Relaxed structures: Pnma YAlO3(001) on Fm-3m BaF2(110)

2 cells of YAlO3(001) on 3 of BaF2(110), with [010] along [1-1-2]; the film is strained by +2.4% and +0.4% in the plane and −0.9% along its normal. The learned potential PET-MAD placed the film on the substrate, for up to three pairs of terminations. DFT then relaxed up to 6 Å on each side of the interface, with the rest of the substrate held and the rest of the film rigid, and the same atoms of each slab alone.

The interface (28 Al, 27 Ba, 54 F, 84 O and 28 Y atoms), relaxed in r2SCAN+rVV10:
221
Lattice="4.3524 6.1552 0 -8.7048 6.1552 0 0 0 50.4" pbc="T T F"
F -6.527 4.73 6.918
F -2.175 4.73 6.918
F 2.177 4.73 6.918
F -6.528 7.579 6.929
F -2.176 7.579 6.929
F 2.176 7.579 6.929
Ba -0.001 0 7.006
Ba -4.354 6.155 7.006
Ba -0.001 6.155 7.006
Ba -2.179 3.079 8.984
Ba 2.174 3.079 8.984
Ba -2.179 9.234 8.984
F 0 1.529 9.063
F -4.354 4.629 9.062
F -0.001 4.629 9.062
F -4.352 7.684 9.063
F 0 7.684 9.063
F -4.354 10.784 9.062
F -2.177 1.545 11.225
F -2.175 4.61 11.225
F 2.177 4.61 11.225
F -6.53 7.7 11.225
F -2.177 7.7 11.225
F -2.176 10.765 11.225
Ba -0.002 0 11.257
Ba -4.354 6.156 11.257
Ba -0.002 6.156 11.257
F 0 1.539 13.424
Ba -2.176 3.078 13.424
Ba 2.176 3.078 13.424
F -4.352 4.616 13.424
F 0 4.616 13.424
F -4.352 7.694 13.424
F 0 7.694 13.424
Ba -2.176 9.233 13.424
F -4.352 10.772 13.424
Ba 0 0 15.6
F -2.176 1.539 15.6
F -6.529 4.616 15.6
F -2.176 4.616 15.6
F 2.176 4.616 15.6
Ba -4.352 6.155 15.6
Ba 0 6.155 15.6
F -6.529 7.694 15.6
F -2.176 7.694 15.6
F 0 1.539 17.776
Ba -2.176 3.078 17.776
Ba 2.176 3.078 17.776
F -4.352 4.616 17.776
F 0 4.616 17.776
F -4.352 7.694 17.776
F 0 7.694 17.776
Ba -2.176 9.233 17.776
F -4.352 10.772 17.776
Ba -4.348 6.151 19.948
Ba 0.032 6.194 19.922
F -2.189 7.713 19.943
F -2.224 10.804 19.949
F -2.11 1.594 20.004
F -2.122 4.64 20.005
F 2.171 4.572 20.002
Ba 4.308 6.154 19.975
F -6.61 7.696 19.994
F 0.049 8.015 21.823
F -4.473 7.771 21.902
F -4.362 4.592 22.134
Ba -2.33 9.323 22.119
Ba -2.056 3.197 22.236
F 0.159 4.686 22.157
Ba -6.54 9.083 22.247
F -4.519 10.79 22.223
F -0.022 1.506 22.271
F -2.451 7.278 23.506
Ba -0.142 6.631 23.945
Ba -4.232 5.774 24.394
F -2.289 1.769 24.476
Ba 3.874 6.044 24.452
F -1.548 4.674 24.684
F -5.647 7.891 24.689
F -2.415 10.803 24.873
F 1.311 5.671 25.75
O -3.535 3.833 26.31
O -7.819 6.89 26.334
O -1 7.217 26.303
O -5.267 10.347 26.27
O -3.43 6.373 26.863
Y -5.901 8.197 26.901
O 0.928 3.28 26.973
Y -1.524 4.981 26.959
Y 0.981 7.895 27.138
Y -3.306 10.915 27.195
Al 1.982 4.864 27.254
Al -0.12 1.784 27.423
Al -2.322 7.853 27.376
Al -4.503 4.804 27.461
O 2.868 6.617 27.569
O -1.491 9.589 27.63
O -1.387 3.011 28.144
O -5.729 6.058 28.121
O -3.895 8.639 28.123
O 0.429 5.55 28.226
O 2.665 4.107 28.814
O 0.762 1.432 28.927
O -3.55 4.528 28.916
O -1.734 7.111 28.888
O 0.735 8.052 29.339
O -3.589 11.116 29.38
Y 0.643 3.572 29.689
Y -3.759 6.626 29.738
Al -2.402 3.358 29.799
Al -6.775 6.448 29.791
Al -0.251 6.409 29.773
Al -4.612 9.514 29.758
Y 3.254 6.258 29.877
Y -1.088 9.316 29.934
O -1.208 4.793 30.234
O -5.575 7.901 30.187
O -1.345 2.166 30.826
O -5.67 5.266 30.817
O 1.228 5.798 30.831
O -3.137 8.857 30.816
O -3.508 3.687 31.34
O -0.929 7.337 31.329
O -5.287 10.406 31.316
O -7.843 6.766 31.351
O 0.951 3.275 31.925
O -3.401 6.352 31.925
Y 1.077 7.801 32.277
Y -3.275 10.879 32.277
Al -0.24 1.808 32.353
Al -4.593 4.886 32.353
Al 1.937 4.885 32.352
Y -1.556 5.049 32.432
Al -2.416 7.963 32.352
Y -5.909 8.126 32.432
O 2.921 6.496 32.782
O -1.431 9.574 32.782
O -1.321 2.987 33.406
O 0.463 5.514 33.403
O -5.673 6.065 33.406
O -3.89 8.592 33.403
O 0.855 1.448 33.863
O 2.639 3.977 33.863
O -3.498 4.525 33.863
O -1.713 7.054 33.863
O 0.746 8.034 34.487
O -3.606 11.111 34.487
Y 0.621 3.51 34.836
Y -3.731 6.588 34.836
Al -2.416 3.346 34.915
Al -6.768 6.424 34.915
Al -0.239 6.423 34.915
Al -4.592 9.501 34.915
Y 3.255 6.262 34.99
Y -1.098 9.339 34.99
O -1.225 4.814 35.343
O -5.577 7.892 35.343
O -1.334 2.169 35.966
O -5.686 5.247 35.966
O 1.236 5.794 35.964
O -3.117 8.872 35.964
O -3.511 3.707 36.423
O -7.863 6.785 36.423
O -0.941 7.333 36.424
O -5.293 10.411 36.424
O 0.951 3.275 37.046
O -3.401 6.352 37.046
Y 1.077 7.801 37.398
Y -3.275 10.879 37.398
Al -0.24 1.808 37.474
Al -4.593 4.886 37.474
Al 1.937 4.885 37.473
Al -2.416 7.963 37.473
Y -1.556 5.049 37.553
Y -5.909 8.126 37.553
O 2.921 6.496 37.903
O -1.431 9.574 37.903
O -1.325 3.004 38.494
O 0.448 5.511 38.493
O -5.677 6.081 38.494
O -3.905 8.589 38.493
O 0.866 1.452 38.985
O 2.641 3.961 38.985
O -3.486 4.529 38.985
O -1.711 7.039 38.985
O 0.736 8.043 39.618
O -3.617 11.12 39.618
Al -2.416 3.351 40.037
Y 0.633 3.499 39.956
Al -6.768 6.428 40.037
Al -0.243 6.423 40.037
Y -3.72 6.577 39.956
Al -4.595 9.5 40.037
Y 3.279 6.245 40.144
Y -1.074 9.322 40.144
O -1.204 4.798 40.47
O -5.556 7.875 40.47
O -1.276 2.194 40.958
O -5.629 5.272 40.958
O 1.228 5.731 40.957
O -3.125 8.808 40.957
O -3.487 3.746 41.608
O -7.839 6.824 41.608
O -0.973 7.298 41.609
O -5.325 10.376 41.609
O 1.034 3.215 42.389
O -3.318 6.292 42.389
Al -0.367 1.852 42.496
Al -4.72 4.93 42.496
Al 1.854 4.993 42.496
Al -2.499 8.07 42.496
Y -1.383 4.928 42.678
Y 1.093 7.794 42.676
Y -5.735 8.005 42.678
Y -3.259 10.872 42.676
O 2.979 6.457 42.863
O -1.373 9.534 42.863
O -1.52 2.89 43.475
O 0.491 5.735 43.473
O -5.873 5.968 43.475
O -3.862 8.813 43.473

The strained slab of Pnma YAlO3(001) alone (28 Al, 84 O and 28 Y atoms), relaxed in r2SCAN+rVV10:
140
Lattice="4.3524 6.1552 0 -8.7048 6.1552 0 0 0 30.24" pbc="T T F"
O -3.32 3.815 6.564
O -7.672 6.892 6.564
O -0.979 7.126 6.565
O -5.331 10.204 6.565
O 0.889 3.322 7.169
O -3.464 6.399 7.169
Y -1.573 5.063 7.353
Y 0.899 7.932 7.353
Y -5.925 8.141 7.353
Y -3.453 11.009 7.353
Al -0.113 1.768 7.542
Al -4.465 4.846 7.542
Al 2.02 4.784 7.543
Al -2.333 7.862 7.543
O 2.834 6.562 7.649
O -1.518 9.64 7.649
O -1.351 2.955 8.42
O 0.488 5.555 8.42
O -5.703 6.033 8.42
O -3.865 8.633 8.42
O 0.786 1.427 9.08
O 2.641 4.05 9.08
O -3.567 4.504 9.08
O -1.711 7.128 9.08
O 0.723 8.055 9.56
O -3.63 11.133 9.56
Y 0.586 3.536 9.9
Y -3.766 6.613 9.9
Al -2.423 3.35 9.998
Al -6.775 6.428 9.998
Al -0.242 6.434 9.998
Al -4.594 9.512 9.998
Y 3.238 6.277 10.086
Y -1.114 9.355 10.086
O -1.226 4.817 10.407
O -5.579 7.894 10.407
O -1.348 2.177 11.042
O -5.7 5.255 11.042
O 1.223 5.811 11.041
O -3.13 8.889 11.041
O -3.516 3.698 11.534
O -7.868 6.776 11.534
O -0.935 7.348 11.534
O -5.287 10.425 11.534
O 0.943 3.284 12.134
O -3.409 6.361 12.134
Y 1.069 7.81 12.486
Y -3.283 10.887 12.486
Al -0.248 1.817 12.561
Al -4.6 4.895 12.561
Al 1.929 4.894 12.56
Y -1.564 5.058 12.641
Al -2.424 7.972 12.56
Y -5.917 8.135 12.641
O 2.914 6.505 12.99
O -1.439 9.583 12.99
O -1.329 2.996 13.614
O 0.455 5.523 13.612
O -5.681 6.074 13.614
O -3.898 8.601 13.612
O 0.847 1.456 14.071
O 2.631 3.986 14.072
O -3.506 4.534 14.071
O -1.721 7.063 14.072
O 0.738 8.043 14.695
O -3.614 11.12 14.695
Y 0.613 3.519 15.045
Y -3.739 6.597 15.045
Al -2.424 3.355 15.124
Al -6.776 6.433 15.124
Al -0.247 6.432 15.124
Al -4.6 9.51 15.124
Y 3.247 6.271 15.199
Y -1.106 9.348 15.199
O -1.233 4.823 15.551
O -5.585 7.901 15.551
O -1.342 2.178 16.174
O -5.694 5.256 16.174
O 1.228 5.803 16.172
O -3.125 8.881 16.172
O -3.519 3.716 16.632
O -7.871 6.793 16.632
O -0.949 7.342 16.632
O -5.301 10.42 16.632
O 0.943 3.284 17.255
O -3.409 6.361 17.255
Y 1.069 7.81 17.607
Y -3.283 10.887 17.607
Al -0.248 1.817 17.682
Al -4.6 4.895 17.682
Al 1.929 4.894 17.681
Al -2.424 7.972 17.681
Y -1.564 5.058 17.762
Y -5.917 8.135 17.762
O 2.914 6.505 18.111
O -1.439 9.583 18.111
O -1.333 3.013 18.703
O 0.44 5.52 18.701
O -5.685 6.09 18.703
O -3.913 8.598 18.701
O 0.858 1.461 19.194
O 2.633 3.97 19.193
O -3.494 4.538 19.194
O -1.719 7.048 19.193
O 0.728 8.051 19.826
O -3.625 11.129 19.826
Al -2.424 3.36 20.245
Y 0.625 3.508 20.164
Al -6.776 6.437 20.245
Al -0.25 6.431 20.246
Y -3.728 6.586 20.164
Al -4.603 9.509 20.246
Y 3.271 6.253 20.352
Y -1.082 9.331 20.352
O -1.211 4.807 20.678
O -5.564 7.884 20.678
O -1.284 2.203 21.166
O -5.637 5.281 21.166
O 1.22 5.74 21.165
O -3.132 8.817 21.165
O -3.494 3.755 21.816
O -7.847 6.832 21.816
O -0.981 7.307 21.817
O -5.333 10.385 21.817
O 1.026 3.224 22.598
O -3.326 6.301 22.598
Al -0.375 1.861 22.704
Al -4.728 4.939 22.704
Al 1.846 5.002 22.704
Al -2.506 8.079 22.704
Y -1.391 4.936 22.887
Y 1.085 7.803 22.884
Y -5.743 8.014 22.887
Y -3.267 10.881 22.884
O 2.971 6.465 23.071
O -1.381 9.543 23.071
O -1.528 2.899 23.683
O 0.483 5.744 23.681
O -5.881 5.977 23.683
O -3.869 8.822 23.681

The interface (28 Al, 27 Ba, 54 F, 84 O and 28 Y atoms), relaxed in r2SCAN+rVV10:
221
Lattice="4.3524 6.1552 0 -8.7048 6.1552 0 0 0 50.4" pbc="T T F"
Ba -0.001 0 6.746
F -6.527 4.73 6.658
F -2.175 4.73 6.658
F 2.177 4.73 6.658
Ba -4.354 6.155 6.746
Ba -0.001 6.155 6.746
F -6.528 7.579 6.668
F -2.176 7.579 6.668
F 2.176 7.579 6.668
Ba -2.179 3.079 8.723
Ba 2.174 3.079 8.723
Ba -2.179 9.234 8.723
F 0 1.529 8.803
F -4.354 4.629 8.802
F -0.001 4.629 8.802
F -4.352 7.684 8.803
F 0 7.684 8.803
F -4.354 10.784 8.802
Ba -0.002 0 10.997
F -2.177 1.545 10.965
F -2.175 4.61 10.965
F 2.177 4.61 10.965
Ba -4.354 6.156 10.997
Ba -0.002 6.156 10.997
F -6.53 7.7 10.965
F -2.177 7.7 10.965
F -2.176 10.765 10.965
F 0 1.539 13.163
Ba -2.176 3.078 13.163
Ba 2.176 3.078 13.163
F -4.352 4.616 13.163
F 0 4.616 13.163
F -4.352 7.694 13.163
F 0 7.694 13.163
Ba -2.176 9.233 13.163
F -4.352 10.772 13.163
Ba 0 0 15.339
F -2.176 1.539 15.339
F -6.529 4.616 15.339
F -2.176 4.616 15.339
F 2.176 4.616 15.339
Ba -4.352 6.155 15.339
Ba 0 6.155 15.339
F -6.529 7.694 15.339
F -2.176 7.694 15.339
F 0 1.539 17.515
Ba -2.176 3.078 17.515
Ba 2.176 3.078 17.515
F -4.352 4.616 17.515
F 0 4.616 17.515
F -4.352 7.694 17.515
F 0 7.694 17.515
Ba -2.176 9.233 17.515
F -4.352 10.772 17.515
F -2.135 1.526 19.726
F -2.195 4.599 19.717
F 2.201 4.622 19.701
Ba -4.356 6.133 19.692
Ba -8.684 6.162 19.732
Ba -0.012 6.16 19.656
F -6.535 7.704 19.692
F -2.206 7.706 19.735
F -2.179 10.767 19.699
F -0.029 4.534 21.702
Ba 2.168 3.144 21.847
F -4.374 4.53 21.84
F 0.025 7.735 21.775
F -4.462 7.697 21.885
Ba -2.196 9.22 21.924
F -4.291 10.76 21.91
Ba -2.125 3.006 21.995
F 0.108 1.474 22.053
F 2.114 4.768 23.783
Ba -0.044 6.17 23.839
Ba -4.201 6.058 23.934
F -2.202 7.656 23.903
F -2.145 4.649 23.986
Ba -4.438 12.161 24.251
F -2.212 1.601 24.416
F -6.434 4.907 24.662
F -6.805 7.663 25.768
O 0.182 6.806 26.231
O -4.25 10.096 26.176
O -0.33 3.055 26.257
O -4.465 6.105 26.409
Y -2.297 2.006 26.735
O -0.496 0.464 26.798
O -4.458 3.421 26.786
Y -6.429 4.756 27.034
Al 0.758 1.915 27.189
Y -4.877 8.159 27.164
Y -0.154 4.886 27.367
Al 3.444 4.937 27.44
Al -0.83 7.889 27.39
Al -3.415 5.098 27.453
O 2.139 3.563 27.584
O -2.028 6.426 27.632
O -2.207 3.869 28.181
O -6.642 6.889 28.204
O 0.488 7.599 28.543
O -3.896 10.73 28.53
O -1.878 8.967 28.601
O 0.037 2.377 28.842
O -4.362 5.364 28.931
O 2.497 5.776 28.864
O -4.335 8.04 29.334
O 0.035 4.962 29.528
Y 0.19 0.301 29.807
Y -4.17 3.291 29.826
Al -1.114 3.437 29.889
Y 1.915 3.649 29.936
Al -5.493 6.531 29.86
Al 1.142 6.575 29.893
Y -2.444 6.724 29.945
Al -3.277 9.664 29.852
O -2.239 2.024 30.358
O -6.612 5.086 30.354
O -2.225 4.644 30.89
O -0.405 7.194 30.943
O -6.556 7.722 30.895
O -4.756 10.217 30.956
O -2.563 8.695 31.309
O -0.004 3.12 31.404
O 1.78 5.654 31.411
O -4.346 6.237 31.389
O -0.117 0.473 32.014
O -4.47 3.551 32.014
Al 1.073 1.939 32.441
Al -3.28 5.017 32.441
Al 3.249 5.016 32.442
Y -0.244 5.178 32.366
Al -1.103 8.094 32.442
Y -4.597 8.256 32.366
Y -1.961 1.778 32.521
Y -6.314 4.855 32.521
O 2.263 3.404 32.871
O -2.089 6.482 32.871
O -2.196 3.837 33.492
O -6.548 6.914 33.492
O 0.369 7.468 33.495
O -3.983 10.545 33.495
O -0.018 2.298 33.952
O -4.371 5.376 33.952
O 2.545 5.928 33.952
O -1.808 9.006 33.952
O 0.086 4.944 34.576
O -4.267 8.021 34.576
Y -4.138 3.318 34.925
Y -8.49 6.395 34.925
Al -1.104 3.478 35.004
Al -5.457 6.555 35.004
Al 1.072 6.555 35.004
Al -3.28 9.633 35.004
Y 1.931 3.641 35.079
Y -2.421 6.718 35.079
O -2.293 2.012 35.432
O -6.645 5.09 35.432
O -2.189 4.659 36.053
O -0.398 7.183 36.055
O -6.541 7.736 36.053
O -4.75 10.26 36.055
O -0.012 3.12 36.513
O 1.778 5.643 36.513
O -4.365 6.197 36.513
O -2.575 8.721 36.513
O -0.117 0.473 37.135
O -4.47 3.551 37.135
Y -0.244 5.178 37.487
Y -4.597 8.256 37.487
Y -1.961 1.778 37.642
Al 1.073 1.939 37.562
Y -6.314 4.855 37.642
Al -3.28 5.017 37.562
Al 3.249 5.016 37.563
Al -1.103 8.094 37.563
O 2.263 3.404 37.992
O -2.089 6.482 37.992
O -2.208 3.812 38.599
O -6.561 6.89 38.599
O 0.348 7.481 38.65
O -4.005 10.559 38.65
O 2.551 5.972 39.022
O -1.802 9.049 39.022
O -0.003 2.298 39.116
O -4.355 5.375 39.116
O 0.041 4.924 39.661
O -4.312 8.002 39.661
Y -4.155 3.318 40.128
Al -1.101 3.491 40.117
Y -8.507 6.395 40.128
Al 1.061 6.549 40.115
Al -5.453 6.569 40.117
Al -3.292 9.627 40.115
Y 1.986 3.619 40.197
Y -2.366 6.696 40.197
O -2.254 2.012 40.587
O -6.607 5.09 40.587
O -2.231 4.621 41.109
O -6.584 7.699 41.109
O -0.29 7.217 41.306
O -4.642 10.294 41.306
O 1.755 5.482 41.386
O -2.597 8.559 41.386
O 0.017 3.088 41.865
O -4.336 6.165 41.865
O -0.137 0.445 42.515
O -4.489 3.522 42.515
Al 1.317 1.973 42.681
Al -3.035 5.051 42.681
Al 2.913 5.213 42.701
Al -1.44 8.29 42.701
Y -1.987 2.039 42.807
Y -6.34 5.117 42.807
Y -0.097 5.284 42.836
Y -4.449 8.362 42.836
O 2.365 3.512 43.128
O -1.987 6.59 43.128
O -1.954 4.017 43.677
O 1.741 6.266 43.728
O -6.307 7.095 43.677
O -2.611 9.343 43.728

The strained slab of Pnma YAlO3(001) alone (28 Al, 84 O and 28 Y atoms), relaxed in r2SCAN+rVV10:
140
Lattice="4.3524 6.1552 0 -8.7048 6.1552 0 0 0 30.72" pbc="T T F"
O 0.404 6.842 6.648
O -3.947 9.919 6.647
O -0.257 2.93 6.691
O -4.609 6.008 6.691
O -0.219 0.359 7.226
O -4.571 3.437 7.226
Y -2.102 1.672 7.531
Y -6.453 4.75 7.53
Y -0.215 4.91 7.552
Y -4.566 7.987 7.552
Al 0.826 1.905 7.683
Al -3.526 4.983 7.683
Al -0.76 7.892 7.662
Al -5.112 10.969 7.661
O 2.277 3.434 7.846
O -2.076 6.512 7.846
O -2.226 3.87 8.493
O -6.579 6.948 8.493
O 2.435 5.892 9.049
O 0.386 7.631 8.984
O -1.918 8.969 9.049
O -3.967 10.708 8.983
O 0.017 2.329 9.251
O -4.335 5.407 9.251
O 0.044 4.941 9.77
O -4.309 8.018 9.77
Y 0.157 0.257 10.176
Y -4.195 3.335 10.176
Al -1.107 3.463 10.247
Y 1.953 3.641 10.23
Al -5.46 6.541 10.247
Al 1.086 6.558 10.246
Y -2.4 6.719 10.231
Al -3.266 9.636 10.246
O -2.245 2.027 10.694
O -6.597 5.104 10.694
O -2.208 4.655 11.236
O -6.56 7.733 11.236
O -0.405 7.138 11.334
O -4.757 10.216 11.334
O 1.801 5.627 11.705
O -2.551 8.704 11.705
O 0.005 3.139 11.756
O -4.348 6.217 11.756
O -0.116 0.47 12.372
O -4.468 3.548 12.372
Y -0.243 5.175 12.725
Y -4.595 8.253 12.725
Al 1.074 1.936 12.799
Al -3.279 5.014 12.799
Al 3.251 5.013 12.8
Al -1.102 8.091 12.8
Y -1.96 1.775 12.879
Y -6.312 4.853 12.879
O 2.264 3.402 13.229
O -2.088 6.479 13.229
O -2.194 3.834 13.85
O -6.547 6.911 13.85
O 0.37 7.465 13.853
O -3.982 10.543 13.853
O -0.017 2.296 14.31
O -4.369 5.373 14.31
O 2.546 5.925 14.31
O -1.806 9.003 14.31
O 0.087 4.941 14.934
O -4.265 8.018 14.934
Y -4.136 3.315 15.283
Y -8.489 6.393 15.283
Al -1.103 3.475 15.362
Y 1.933 3.638 15.438
Al -5.455 6.553 15.362
Al 1.074 6.553 15.362
Y -2.42 6.715 15.438
Al -3.279 9.63 15.362
O -2.291 2.01 15.79
O -6.644 5.087 15.79
O -2.188 4.656 16.411
O -0.397 7.18 16.413
O -6.54 7.734 16.411
O -4.749 10.258 16.413
O -0.011 3.117 16.871
O 1.779 5.64 16.871
O -4.364 6.195 16.871
O -2.573 8.718 16.871
O -0.116 0.47 17.493
O -4.468 3.548 17.493
Y -0.243 5.175 17.846
Y -4.595 8.253 17.846
Al 1.074 1.936 17.92
Al -3.279 5.014 17.92
Al 3.251 5.013 17.921
Al -1.102 8.091 17.921
Y -1.96 1.775 18
Y -6.312 4.853 18
O 2.264 3.402 18.35
O -2.088 6.479 18.35
O -2.207 3.81 18.957
O -6.559 6.887 18.957
O 0.349 7.479 19.008
O -4.003 10.556 19.008
O 2.552 5.969 19.38
O -1.8 9.047 19.38
O -0.002 2.295 19.474
O -4.354 5.373 19.474
O 0.042 4.921 20.019
O -4.31 7.999 20.019
Y -4.154 3.315 20.486
Al -1.099 3.488 20.475
Y -8.506 6.393 20.486
Al 1.062 6.546 20.473
Al -5.452 6.566 20.475
Al -3.29 9.624 20.473
Y 1.987 3.616 20.556
Y -2.365 6.694 20.556
O -2.253 2.009 20.945
O -6.605 5.087 20.945
O -2.23 4.618 21.467
O -6.582 7.696 21.467
O 1.757 5.479 21.744
O -0.288 7.214 21.665
O -2.595 8.557 21.744
O -4.641 10.292 21.665
O 0.018 3.085 22.223
O -4.334 6.162 22.223
O -0.135 0.442 22.873
O -4.488 3.52 22.873
Al 1.318 1.97 23.039
Al -3.034 5.048 23.039
Al 2.914 5.21 23.059
Al -1.438 8.288 23.059
Y -1.986 2.036 23.165
Y -6.338 5.114 23.165
Y -0.095 5.281 23.194
Y -4.448 8.359 23.194
O 2.366 3.51 23.486
O -1.986 6.587 23.486
O -1.953 4.014 24.036
O -6.306 7.092 24.036
O 1.743 6.263 24.086
O -2.609 9.341 24.086
